Relaxed structures: amorphous Sb43Ge7S42Se8

A learned potential made each cell by melting and quenching, and DFT then relaxed it at 0 K.

A cell of the glass, with its volume free (Ge7S41Sb42Se8), relaxed in r2SCAN+rVV10:
98
Lattice="14.113 0 0 0 14.113 0 0 0 14.113" pbc="T T T"
Sb 4.293 0.787 0.165
S 5.177 5.034 0.355
Sb 5.694 10.8 0.428
S 13.733 8.367 0.659
Sb 11.675 2.187 1.151
Sb 10.508 8.308 1.231
S 8.76 3.796 1.404
Ge 3.196 5.092 1.38
Sb 13.933 6.047 1.364
S 11.689 12.302 1.43
Sb 7.841 1.46 1.657
S 5.525 2.199 1.703
Sb 7.082 7.404 1.792
S 5.042 8.79 1.779
Se 2.081 3.012 1.914
S 5.153 12.559 2.055
Sb 2.726 13.248 2.089
S 8.531 9.28 2.29
Se 1.92 10.534 2.382
Sb 12.738 9.664 2.672
S 10.683 6.255 2.781
S 3.039 6.444 3.156
S 8.529 12.483 3.272
Sb 12.963 3.392 3.436
Sb 10.794 13.356 3.565
Sb 8.585 4.256 3.808
S 7.978 1.815 4.078
S 3.58 0.457 4.212
Ge 2.114 2.132 4.167
S 0.016 1.386 4.34
S 13.31 7.99 4.443
S 6.37 7.787 4.627
Sb 3.193 9.472 4.556
Sb 4.746 5.811 4.824
Ge 11.321 7.073 4.781
Se 11.809 11.397 4.932
S 4.556 11.372 5.222
Sb 10.811 3.276 5.356
S 1.011 12.436 5.49
Sb 7.49 13.181 5.461
S 9.844 8.509 5.691
S 2.885 3.465 5.78
Sb 8.089 6.835 6.174
S 11.577 5.453 6.292
S 9.643 14.061 6.419
S 3.485 6.966 6.507
Sb 0.983 10.186 6.481
Sb 3.141 12.935 6.571
S 7.77 11.022 6.789
Sb 10.735 12.007 7.326
Sb 1.093 4.034 7.461
Sb 4.99 9.432 7.923
S 0.669 1.69 8.066
S 5.959 13.774 8.107
S 7.17 7.774 8.24
S 2.641 10.938 8.192
Sb 12.311 1.48 8.25
Se 8.532 3.917 8.33
S 12.677 13.185 8.267
S 0.433 7.269 8.514
Sb 5.163 5.908 8.59
Ge 7.144 12.045 8.708
Sb 4.187 1.915 9.095
Sb 12.16 7.109 9.313
Se 2.883 4.301 9.408
Sb 8.276 1.526 9.456
S 12.258 4.533 9.459
S 4.051 7.868 9.658
Se 11.901 10.129 9.886
S 5.989 10.595 9.918
S 8.988 12.505 9.972
Ge 10.097 4.409 10.123
Sb 9.447 10.119 10.708
Sb 1.33 7.359 10.797
S 9.724 6.508 10.909
Ge 12.184 1.502 10.985
Se 6.167 5.245 10.977
Sb 2.233 1.046 11.06
S 1.189 9.756 11.177
Sb 6.099 2.21 11.262
Sb 3.538 12.554 11.422
S 13.013 7.198 11.681
Sb 9.783 2.381 11.841
Sb 13.983 3.146 12.089
Ge 13.133 9.692 12.142
Sb 12.83 13.287 12.167
Sb 6.049 13.586 12.421
Sb 4.868 6.725 12.646
S 3.309 2.481 12.782
S 9.756 10.605 13.096
Sb 9.13 5.79 13.234
Se 7.201 7.857 13.193
S 2.183 12.273 13.521
Sb 10.337 12.986 13.604
Sb 12.034 4.587 13.699
S 1.77 5.802 13.942
Sb 14.045 1.003 14.083
Sb 2.951 9.933 14.107

A cell of the glass, with its volume free (Ge7S43Sb44Se8), relaxed in r2SCAN+rVV10:
102
Lattice="14.2622 0 0 0 14.2622 0 0 0 14.2622" pbc="T T T"
S 7.835 6.774 0.121
S 6.478 2.986 0.531
Ge 0.97 7.837 0.772
S 10.822 10.489 0.84
S 0.321 1.289 0.904
Se 11.659 3.18 1.043
S 2.977 3.137 1.088
Ge 4.83 4.392 1.065
Sb 5.861 7.87 1.16
Sb 1.841 11.536 1.184
Sb 9.786 12.706 1.291
Sb 13.2 13.706 1.616
S 4.079 10.747 1.828
S 8.843 1.24 1.949
Sb 14.047 3.508 1.933
Sb 10.772 5.474 1.912
S 13.739 9.023 1.938
Sb 4.686 0.538 2.086
S 7.34 9.545 2.333
Se 2.421 7.059 2.457
Sb 9.695 8.957 2.512
Sb 7.819 3.556 2.552
S 5.642 5.367 2.894
S 2.62 13.615 2.987
S 6.264 13.113 3.063
Se 12.778 5.987 3.498
Sb 11.598 0.977 3.562
Sb 0.731 8.397 4.043
Sb 8.004 0.266 4.094
Sb 12.189 11.198 4.132
Sb 3.717 11.655 4.142
S 13.7 2.321 4.17
S 9.775 10.638 4.319
S 1.337 10.838 4.334
S 6.791 2.386 4.506
S 9.118 7.14 4.905
Sb 3.21 4.426 4.966
S 10.353 3.581 5.077
S 6.699 10.308 5.498
Se 11.947 13.405 5.486
Sb 12.661 4.277 5.585
S 12.67 9.406 5.788
S 1.451 5.89 5.945
Sb 4.151 0.86 6.004
S 2.215 2.401 6.046
Sb 6.094 7.97 6.076
Sb 10.361 8.607 6.506
Sb 9.279 5.226 6.61
S 4.891 4.908 6.713
S 3.823 8.747 6.773
S 6.715 13.68 6.821
S 3.047 13.154 6.895
Ge 7.097 11.545 7.299
Sb 0.537 14.249 7.347
S 12.82 1.869 7.408
S 11.306 6.394 7.389
Se 9.424 11.711 7.745
Sb 2.649 6.902 7.889
Sb 9.031 0.064 7.964
Sb 1.453 10.584 7.954
S 7.412 7.643 8.147
S 5.139 1.878 8.205
Ge 3.704 3.748 8.414
S 0.61 8.236 8.491
Sb 13.286 11.99 8.538
S 9.9 3.268 8.691
S 5.856 10.924 9.029
Ge 11.799 2.248 9.324
Sb 0.902 3.618 9.31
Sb 4.227 0.079 9.765
S 11.194 0.118 9.849
Ge 7.15 9.22 9.784
S 7.706 0.231 10.032
Sb 1.475 0.855 9.962
Sb 11.498 8.874 10.027
S 4.544 4.771 10.332
Ge 8.317 3.763 10.397
Sb 2.383 11.304 10.621
Sb 9.279 10.526 10.81
S 8.977 6.083 10.866
Se 13.106 3.142 11.052
Sb 11.388 6.226 11.29
Sb 5.33 8.075 11.349
Sb 1.383 8.661 11.33
Sb 14.08 12.489 11.258
Sb 2.348 4.934 11.483
Sb 9.503 0.324 11.744
Sb 5.012 1.58 12.138
Sb 13.129 9.85 12.144
Se 9.562 2.834 12.312
Sb 6.663 5.715 12.449
Sb 2.396 2.435 12.945
S 5.839 9.565 13.249
Sb 8.418 9.805 13.484
S 2.285 13.144 13.627
S 2.184 9.217 13.747
Sb 4.731 13.401 13.723
S 4.418 5.958 13.788
Se 7.879 12.367 13.847
S 14.105 6.268 13.864
Sb 11.825 7.285 14.026
S 11.485 13.758 14.092

A cell of the glass, with its volume free (Ge7S41Sb42Se8), relaxed in r2SCAN+rVV10:
98
Lattice="14.2084 0 0 0 14.2084 0 0 0 14.2084" pbc="T T T"
Sb 6.832 12.559 0.064
Sb 14.191 6.045 0.201
Sb 5.995 4.095 0.305
Sb 9.134 9.375 0.305
Sb 3.273 3.144 0.523
Sb 0.974 0.641 0.735
S 14.04 10.019 0.798
Sb 4.928 6.649 1.038
S 4.639 13.33 1.024
Sb 12.479 8.127 1.205
Se 12.851 13.692 1.29
S 6.792 10.386 1.396
S 10.462 11.296 1.539
S 0.031 2.742 1.627
Sb 8.307 2.012 2.036
Ge 11.339 3.906 2.141
Sb 1.593 7.162 2.311
S 9.472 5.228 2.716
S 10.557 1.743 2.846
Sb 3.361 5.01 2.79
S 7.717 13.853 2.786
Sb 6.961 7.147 3.017
Ge 5.46 14.001 2.969
S 1.851 14.133 3.01
S 2.271 10.537 3.079
Sb 0.437 12.072 3.634
Se 4.932 1.969 3.723
Ge 10.902 10.792 3.675
Sb 7.227 10.901 3.85
Sb 13.857 2.11 3.98
S 12.501 4.173 4.235
S 9.239 9.442 4.342
S 12.79 9.782 4.34
Se 5.614 8.946 4.44
S 6.4 5.299 4.542
Sb 8.624 4.26 4.816
Sb 0.235 6.34 4.752
S 4.762 12.826 4.76
Sb 11.827 7.54 4.946
Se 11.195 12.814 4.854
S 1.669 3.11 4.953
Sb 3.052 0.88 5.221
Sb 3.146 10.776 5.328
S 1.505 8.261 6.041
S 1.268 12.309 5.979
Sb 3.52 6.867 6.238
Sb 9.311 0.619 6.493
S 9.609 5.778 6.497
S 7.58 13.06 6.486
Sb 7.763 7.29 7.214
Sb 10.613 11.496 7.153
S 8.157 2.467 7.621
Se 4.786 1.232 7.699
Sb 13.428 0.965 7.801
Sb 0.592 4.429 7.758
S 4.557 8.431 7.805
Sb 12.19 7.629 7.858
S 2.875 5.24 8.063
Sb 13.181 10.378 8.133
Ge 6.311 13.575 8.243
S 10.609 13.697 8.303
S 1.3 2.146 8.452
S 4.675 12.069 8.539
Sb 9.598 8.854 8.866
S 11.885 2.474 8.977
S 7.06 6.094 9.263
S 13.917 13.335 9.349
Sb 3.282 13.948 9.316
Sb 2.659 8.252 9.436
S 7.313 10.299 9.501
Sb 8.179 2.52 10.086
Sb 5.329 3.136 10.112
S 1.899 10.549 10.113
S 14.163 5.078 10.158
S 12.316 10.57 10.475
Sb 7.444 13.974 10.619
Ge 12.954 3.335 10.743
Sb 8.892 6.751 10.775
Sb 12.453 8.185 11.056
S 4.209 8.353 11.343
Ge 13.534 14.032 11.421
Sb 4.895 0.724 11.632
Ge 7.287 10.181 11.634
S 11.36 14.197 11.904
Se 0.309 1.916 11.959
S 11.346 3.907 12.135
Se 5.546 4.966 12.062
Sb 0.904 7.458 12.108
Sb 2.894 4.625 12.317
S 7.505 8.058 12.45
Sb 2.529 9.849 12.405
S 5.55 11.297 12.543
S 0.511 12.555 12.607
S 9.085 11.088 12.737
S 11.204 8.194 13.29
Sb 11.43 1.849 13.631
Se 8.791 1.723 13.68
Sb 12.651 11.696 13.813

A cell of the glass, with its volume free (Ge7S43Sb44Se8), relaxed in r2SCAN+rVV10:
102
Lattice="14.2438 0 0 0 14.2438 0 0 0 14.2438" pbc="T T T"
Ge 12.915 0.238 0.127
Se 8.374 4.286 0.784
Sb 3.901 9.987 0.774
S 1.995 12.792 1.07
S 7.405 0.588 1.279
Sb 3.06 7.291 1.333
Sb 10.906 4.417 1.417
Sb 5.517 13.154 1.354
Sb 1.928 2.301 1.696
Ge 9.607 8.06 1.732
S 11.165 9.681 1.846
Se 0.44 4.406 2.18
S 13.36 0.614 2.271
Sb 5.609 6.315 2.435
Sb 9.696 13.686 2.379
Sb 4.542 3.389 2.636
Sb 7.23 8.846 2.694
Sb 13.961 12.479 2.679
S 10.796 6.47 2.85
Sb 7.375 2.399 3.082
S 10.682 3.013 3.425
Sb 13.97 7.358 3.404
Se 8.058 11.923 3.415
S 2.214 7.967 3.666
S 11.634 12.537 3.932
Se 4.505 0.028 4.066
Sb 3.026 12.093 4.237
Sb 11.163 10.156 4.298
S 7.766 5.056 4.648
S 13.57 9.529 4.584
Sb 13.929 3.614 4.683
S 0.977 13.345 4.712
Sb 4.104 6.584 4.978
S 7.847 1.125 5.119
S 2.098 3.438 5.143
Sb 10.229 4.834 5.184
Sb 6.657 13.273 5.261
S 13.642 6.013 5.418
S 5.154 8.772 5.385
S 3.787 11.853 6.564
Se 9.776 7.454 6.734
S 5.24 3.169 6.815
Sb 6.465 5.289 6.764
Sb 12.788 0.371 6.993
S 9.779 3.174 6.994
Sb 3.346 9.455 6.952
S 8.446 10.729 7.242
S 12.274 11.911 7.328
S 13.582 3 7.414
Sb 0.42 11.549 7.362
S 2.455 0.746 7.611
Sb 1.777 3.145 7.568
S 9.355 13.789 7.588
Sb 12.051 8.341 7.861
Sb 7.704 8.521 8.042
S 2.258 6.553 8.468
Sb 8.735 4.649 8.627
S 5.863 13.052 8.644
Ge 7.986 12.445 8.672
Sb 0.592 14.008 8.911
Sb 10.79 1.009 9.019
Sb 5.276 2.041 9.026
S 4.672 9.385 9.02
S 12.421 6.33 9.217
Sb 4.498 6.868 9.378
Se 0.515 9.748 9.379
S 7.63 2.686 9.732
Sb 10.632 10.168 9.678
S 8.775 8.551 10.213
S 4.332 3.877 10.439
S 0.481 4.227 10.617
Sb 0.97 6.859 10.645
S 8.198 12.069 10.85
Se 11.574 13.589 10.862
Sb 5.683 12.319 11.083
Sb 2.363 2.68 11.32
Sb 11.205 6.623 11.381
S 11.086 4.043 11.536
Sb 13.902 11.016 11.51
S 2.409 12.513 11.595
S 7.544 5.573 11.671
S 11.83 9.486 11.747
S 5.707 0.434 11.824
Sb 3.522 6.82 12.105
Ge 7.744 3.387 12.299
Sb 3.12 9.762 12.264
Sb 9.684 0.13 12.463
Sb 13.193 4.023 12.729
S 0.278 0.803 12.904
S 13.169 6.465 12.966
S 0.79 9.427 13.011
Ge 2.164 13.801 13.365
Ge 4.445 0.592 13.709
Sb 2.561 4.142 13.774
Ge 7.514 6.376 13.849
S 9.584 7.502 13.825
Se 6.986 11.888 13.775
S 11.158 1.534 13.974
Sb 5.21 3.156 14.087
Sb 6.537 9.275 14.193
Sb 9.992 12.033 14.183
S 12.548 12.297 14.205

A cell of the glass, with its volume free (Ge7S41Sb42Se8), relaxed in r2SCAN+rVV10:
98
Lattice="14.0813 0 0 0 14.0813 0 0 0 14.0813" pbc="T T T"
Ge 3.647 11.872 0.343
Sb 3.063 5.332 0.378
Sb 1.532 10.096 0.359
S 0.686 5.781 0.452
S 3.564 7.825 0.494
Ge 12.057 10.68 0.515
Sb 3.748 1.65 0.706
S 12.485 8.493 0.875
Se 8.715 7.594 0.952
S 13.868 11.902 0.997
Sb 5.96 10.742 1.131
Sb 13.496 3.769 1.225
S 10.248 11.25 1.71
S 8.657 3.658 1.854
S 11.554 1.265 2.074
Sb 5.277 8.2 2.324
Sb 2.778 13.502 2.303
S 5.296 2.435 2.472
S 1.078 2.502 2.575
Se 8.176 13.975 2.706
Sb 9.936 9.027 2.814
Ge 9.493 1.891 2.878
S 2.079 10.47 2.989
Sb 9.815 5.173 3.501
Ge 6.099 0.685 3.588
S 13.309 5.238 3.714
S 4.763 13.003 3.695
Sb 3.47 5.297 3.806
Se 7.774 9.721 4.093
Sb 13.936 10.731 4.104
S 7.519 5.856 4.225
S 2.182 7.273 4.487
Sb 3.683 9.251 4.564
Sb 1.02 3.816 4.694
S 0.139 13.14 4.66
Sb 11.796 13.534 4.665
Sb 13.103 7.338 5.001
Sb 9.726 2.903 5.344
S 6.687 1.163 5.697
Sb 12.43 2.089 5.723
S 10.649 7.013 5.662
Sb 7.836 7.635 5.887
S 2.71 1.008 6.233
Sb 4.916 5.121 6.375
S 5.302 7.622 6.38
Se 0.573 9.853 6.363
Sb 8.921 12.115 6.604
S 11.421 12.229 6.765
S 13.729 6.04 6.972
Sb 4.812 1.815 7.19
Sb 2.006 12.918 7.244
Se 5.524 11.817 7.305
Sb 1.781 7.178 7.557
Sb 11.359 9.319 7.667
S 2.898 4.926 7.765
S 8.268 5.422 7.92
Sb 10.774 5.487 7.879
S 9.017 10.17 8.116
Se 8.718 0.08 8.235
Sb 12.164 1.745 8.626
S 3.131 9.598 8.801
Se 0.001 13.914 8.835
Sb 5.554 9.799 9.096
Sb 5.424 13.701 9.106
S 13.899 3.395 9.205
Se 12.678 10.771 9.346
S 10.969 7.471 9.359
S 3.038 13.209 9.537
Sb 1.635 1.708 9.799
S 5.359 6.405 9.829
Sb 7.812 6.933 9.877
S 0.785 7.273 9.893
Sb 7.521 2.863 10.075
S 10.671 4.027 10.202
Sb 10.152 13.397 10.31
S 5.152 2.762 10.791
Sb 7.822 11.762 10.813
Sb 2.656 8.503 10.964
Sb 13.049 9.241 11.336
Ge 4.907 4.901 11.438
S 4.925 10.565 11.424
Sb 12.673 4.642 11.571
Ge 8.528 0.985 11.715
S 1.156 10.429 11.714
Sb 8.402 4.883 11.96
S 2.777 5.142 11.959
S 8.503 9.726 11.997
S 1.151 1.316 12.191
S 11.668 11.029 12.455
Sb 4.539 13.791 12.714
Sb 6.287 9.014 12.869
Ge 13.373 2.374 12.957
S 9.72 2.203 13.19
S 6.227 5.184 13.183
Sb 7.291 13.247 13.227
Sb 10.749 7.546 13.371
Sb 11.442 0.574 13.726
S 11.365 5.217 13.747

A cell of the glass, with its volume free (Ge7S43Sb44Se8), relaxed in r2SCAN+rVV10:
102
Lattice="14.3113 0 0 0 14.3113 0 0 0 14.3113" pbc="T T T"
Sb 10.973 5.548 0.133
S 11.831 12.464 0.113
Sb 1.118 1.181 0.273
Se 14.144 3.383 0.344
Sb 10.359 10.464 0.28
Sb 3.706 8.796 0.495
Sb 5.467 0.599 0.565
S 9.165 3.919 0.673
S 4.544 4.709 0.72
S 6.976 9.428 0.955
S 5.697 12.506 1.216
S 1.973 7.168 1.263
Sb 7.527 7.099 1.421
Sb 11.252 1.743 1.72
S 7.387 1.548 1.801
Sb 13.159 12.163 2.129
Sb 9.115 14.1 2.107
S 3.766 1.319 2.243
Ge 3.379 5.786 2.288
S 12.685 8.893 2.251
Se 13.361 0.405 2.614
Sb 13.472 6.559 2.697
S 11.153 5.72 2.79
Sb 8.035 10.752 2.771
S 2.795 11.97 3.15
Ge 4.985 12.341 3.308
S 4.753 7.078 3.497
S 2.229 4.373 3.564
S 11.234 11.808 3.692
S 9.069 8.843 3.9
Sb 5.137 1.939 4.214
Sb 11.404 3.259 4.219
S 5.967 10.559 4.2
S 9.01 3.652 4.265
Sb 11.456 9.422 4.326
S 5.696 13.883 4.775
Sb 8.639 0.346 4.949
Sb 2.989 8.164 4.882
Ge 2.139 12.432 5.234
S 1.484 0.253 5.289
Se 13.631 6.645 5.259
Sb 9.102 5.825 5.561
Sb 1.733 5.611 5.696
Se 0.218 11.086 5.665
S 10.813 1.257 5.907
S 6.765 5.088 5.861
Sb 12.612 13.808 6
Sb 3.012 1.929 6.265
Sb 8.368 12.332 6.612
S 3.529 11.83 6.839
Sb 5.119 8.538 6.886
S 13.87 3.293 7.095
Sb 7.16 2.301 7.168
S 10.537 4.812 7.371
Ge 5.6 6.028 7.556
S 8.43 7.704 7.642
S 11.193 10.403 7.793
S 3.976 4.482 7.863
Sb 1.5 10.718 7.977
Sb 10.826 12.854 8.047
Sb 14.079 0.976 8.112
Sb 4.062 0.441 8.539
S 0.605 6.466 8.472
Sb 6.957 14.051 8.562
Sb 9.222 3.468 8.855
Ge 5.218 2.861 8.97
Sb 13.462 4.587 9.132
S 4 8.784 9.073
Sb 13.055 9.435 9.23
S 0.513 12.522 9.192
Sb 9.095 9.279 9.356
Sb 7.33 5.782 9.557
Se 11.962 1.361 9.671
Ge 5.922 9.73 10.061
Sb 11.186 7.624 10.486
Sb 1.39 7.511 10.649
S 0.744 3.206 10.669
S 7.367 7.843 10.927
Sb 8.95 0.036 11.084
S 3.236 6.015 11.15
Se 10.41 12.194 11.098
Sb 1.906 0.27 11.195
Sb 5.621 4.164 11.34
Se 13.389 10.655 11.485
Sb 2.77 10.785 11.563
Se 10.394 4.683 11.689
Sb 12.805 2.354 11.988
S 7.257 2.366 12.093
S 14.145 6.267 12.109
S 5.052 10.138 12.198
Sb 8.518 11.041 12.467
S 13.992 0.199 12.652
Sb 1.657 4.6 12.658
S 2.911 12.936 12.733
S 2.897 1.896 12.837
S 7.477 13.272 12.757
Ge 9.227 3.078 12.904
Sb 12.138 8.842 12.931
S 10.399 1.136 12.989
S 1.799 9.362 13.299
Sb 5.473 6.614 13.716
S 9.402 7.38 14.105
